Relaxed crystal structures

LaPt4Ge12 (Im-3), relaxed in r2SCAN:
{"group": "Im-3", "cell": {"a": 8.659}, "sites": [["La", "2a", 0, 0, 0], ["Pt", "8c", 0.25, 0.25, 0.25], ["Ge", "24g", 0, 0.1508, 0.3554]]}

SrPt4Ge12 (Im-3), relaxed in r2SCAN:
{"group": "Im-3", "cell": {"a": 8.682}, "sites": [["Sr", "2a", 0, 0, 0], ["Pt", "8c", 0.25, 0.25, 0.25], ["Ge", "24g", 0, 0.1504, 0.3551]]}

ThPt4Ge12 (Im-3), relaxed in r2SCAN:
{"group": "Im-3", "cell": {"a": 8.628}, "sites": [["Th", "2a", 0, 0, 0], ["Pt", "8c", 0.25, 0.25, 0.25], ["Ge", "24g", 0, 0.1504, 0.355]]}

CaPt4Ge12 (Im-3), relaxed in r2SCAN:
{"group": "Im-3", "cell": {"a": 8.658}, "sites": [["Ca", "2a", 0, 0, 0], ["Pt", "8c", 0.25, 0.25, 0.25], ["Ge", "24g", 0, 0.1493, 0.3535]]}

UPt4Ge12 (Im-3), relaxed in r2SCAN:
{"group": "Im-3", "cell": {"a": 8.626}, "sites": [["U", "2a", 0, 0, 0], ["Pt", "8c", 0.25, 0.25, 0.25], ["Ge", "24g", 0, 0.1494, 0.3534]]}

ThPd4Ge12 (Im-3), relaxed in r2SCAN:
{"group": "Im-3", "cell": {"a": 8.62}, "sites": [["Th", "2a", 0, 0, 0], ["Pd", "8c", 0.25, 0.25, 0.25], ["Ge", "24g", 0, 0.1512, 0.3554]]}

PaPt4Ge12 (Im-3), relaxed in r2SCAN:
{"group": "Im-3", "cell": {"a": 8.597}, "sites": [["Pa", "2a", 0, 0, 0], ["Pt", "8c", 0.25, 0.25, 0.25], ["Ge", "24g", 0, 0.1496, 0.3532]]}

PuPt4Ge12 (Im-3), relaxed in r2SCAN:
{"group": "Im-3", "cell": {"a": 8.635}, "sites": [["Pu", "2a", 0, 0, 0], ["Pt", "8c", 0.25, 0.25, 0.25], ["Ge", "24g", 0, 0.1497, 0.3536]]}

PuPt4Ge12 (Im-3), relaxed in PBEsol:
{"group": "Im-3", "cell": {"a": 8.587}, "sites": [["Pu", "2a", 0, 0, 0], ["Pt", "8c", 0.25, 0.25, 0.25], ["Ge", "24g", 0, 0.1495, 0.352]]}

YPt4Ge12 (Im-3), relaxed in PBEsol:
{"group": "Im-3", "cell": {"a": 8.598}, "sites": [["Y", "2a", 0, 0, 0], ["Pt", "8c", 0.25, 0.25, 0.25], ["Ge", "24g", 0, 0.1501, 0.3529]]}

YPt4Ge12 (Im-3), relaxed in r2SCAN:
{"group": "Im-3", "cell": {"a": 8.631}, "sites": [["Y", "2a", 0, 0, 0], ["Pt", "8c", 0.25, 0.25, 0.25], ["Ge", "24g", 0, 0.1497, 0.3536]]}
